Relaxed structures: CdSe/Zn0.875Mg0.125Te on ZnTe(001)

Each layer is strained to the substrate's lattice, and an alloy is one quasirandom cell.

Bulk Zn0.875Mg0.125Te, strained in its (001) plane (2 Mg, 16 Te and 14 Zn atoms), relaxed in r2SCAN+rVV10:
32
Lattice="8.6083 0 0 0 8.6083 0 0 0 12.3668" pbc="T T T"
Zn 0.014 0.018 0.798
Zn 4.285 0.025 0.793
Zn 0.02 4.278 0.797
Mg 4.302 4.301 0.796
Te 2.151 0.008 2.343
Te 6.452 8.605 2.321
Te 2.091 4.299 2.405
Te 6.532 4.301 2.393
Zn 2.143 2.139 3.881
Zn 6.465 2.132 3.883
Zn 2.14 6.469 3.893
Zn 6.465 6.468 3.892
Te 0.011 2.14 5.404
Te 4.292 2.149 5.39
Te 0 6.463 5.433
Te 4.3 6.453 5.415
Zn 0.021 0.015 6.933
Zn 4.278 0.014 6.93
Zn 0.018 4.283 6.935
Zn 4.282 4.284 6.936
Te 6.461 0.075 8.404
Te 6.456 4.24 8.429
Te 2.148 4.3 8.502
Te 2.14 8.605 8.486
Zn 2.136 2.139 10.029
Zn 6.467 2.144 10.019
Zn 2.136 6.463 10.03
Mg 6.482 6.48 10.022
Te 4.304 2.092 11.526
Te 8.604 2.148 11.591
Te 4.241 6.533 11.589
Te 0.071 6.452 11.669

A superlattice of the two layers (24 Cd, 3 Mg, 24 Se, 24 Te and 21 Zn atoms), relaxed in r2SCAN:
96
Lattice="8.6083 0 0 0 8.6083 0 0 0 37.0074" pbc="T T T"
Cd 4.306 4.306 0.76
Cd 8.604 4.306 0.767
Cd 4.306 8.604 0.767
Cd 8.605 8.605 0.8
Se 2.153 4.302 2.31
Se 6.452 4.303 2.316
Se 2.16 8.604 2.324
Se 6.445 8.604 2.33
Cd 2.152 2.152 3.86
Cd 6.451 2.152 3.863
Cd 2.151 6.45 3.861
Cd 6.451 6.45 3.866
Se 8.606 2.149 5.398
Se 4.3 2.15 5.402
Se 4.3 6.452 5.403
Se 8.607 6.452 5.399
Cd 4.301 4.301 6.941
Cd 8.606 4.301 6.939
Cd 4.301 8.605 6.941
Cd 8.606 8.605 6.94
Se 2.149 4.3 8.479
Se 6.453 4.301 8.478
Se 2.149 8.605 8.482
Se 6.453 8.605 8.481
Cd 2.151 2.15 10.019
Cd 6.45 2.15 10.019
Cd 2.151 6.45 10.02
Cd 6.451 6.451 10.019
Se 4.301 2.153 11.565
Se 8.605 2.157 11.555
Se 4.301 6.449 11.565
Se 8.605 6.445 11.555
Cd 4.301 4.301 13.115
Cd 8.606 4.301 13.108
Cd 4.302 8.605 13.1
Cd 8.606 8.606 13.077
Se 2.137 8.606 14.625
Se 6.468 8.606 14.623
Se 2.146 4.305 14.66
Se 6.457 4.305 14.659
Cd 2.13 2.133 16.179
Cd 6.476 2.133 16.177
Cd 2.127 6.474 16.189
Cd 6.479 6.475 16.186
Se 4.304 2.076 17.698
Se 4.305 6.547 17.699
Se 8.606 2.151 17.769
Se 8.606 6.455 17.775
Mg 4.312 4.314 18.973
Zn -0.001 0.006 19.067
Zn 4.3 0.014 19.063
Zn 0.006 4.294 19.07
Te 2.116 4.315 20.619
Te 6.503 4.312 20.631
Te 2.152 8.601 20.581
Te 6.453 8.606 20.59
Zn 2.15 2.149 22.101
Zn 6.464 2.149 22.121
Zn 2.146 6.463 22.137
Zn 6.464 6.465 22.142
Te 0.019 2.148 23.635
Te 4.291 2.153 23.628
Te 0.005 6.463 23.675
Te 4.3 6.458 23.664
Zn 0.025 0.022 25.17
Zn 4.281 0.021 25.176
Zn 0.024 4.284 25.175
Zn 4.282 4.285 25.178
Te 6.466 0.067 26.649
Te 2.142 0.001 26.729
Te 6.459 4.241 26.669
Te 2.151 4.304 26.745
Zn 2.142 2.143 28.271
Zn 6.472 2.143 28.254
Zn 2.14 6.467 28.275
Mg 6.483 6.471 28.268
Te 4.31 2.09 29.765
Te 0.001 2.153 29.83
Te 4.245 6.531 29.836
Te 0.073 6.454 29.91
Zn 0.02 0.023 31.405
Zn 4.286 0.027 31.405
Zn 0.025 4.28 31.408
Mg 4.302 4.292 31.396
Te 6.457 0.005 32.92
Te 2.153 0.019 32.954
Te 2.097 4.29 33.014
Te 6.53 4.3 32.987
Zn 2.142 2.141 34.513
Zn 6.468 2.136 34.485
Zn 2.14 6.47 34.486
Zn 6.468 6.472 34.477
Te 4.313 2.148 35.992
Te 8.6 2.134 36.021
Te 4.307 6.459 35.976
Te 8.605 6.474 36.006
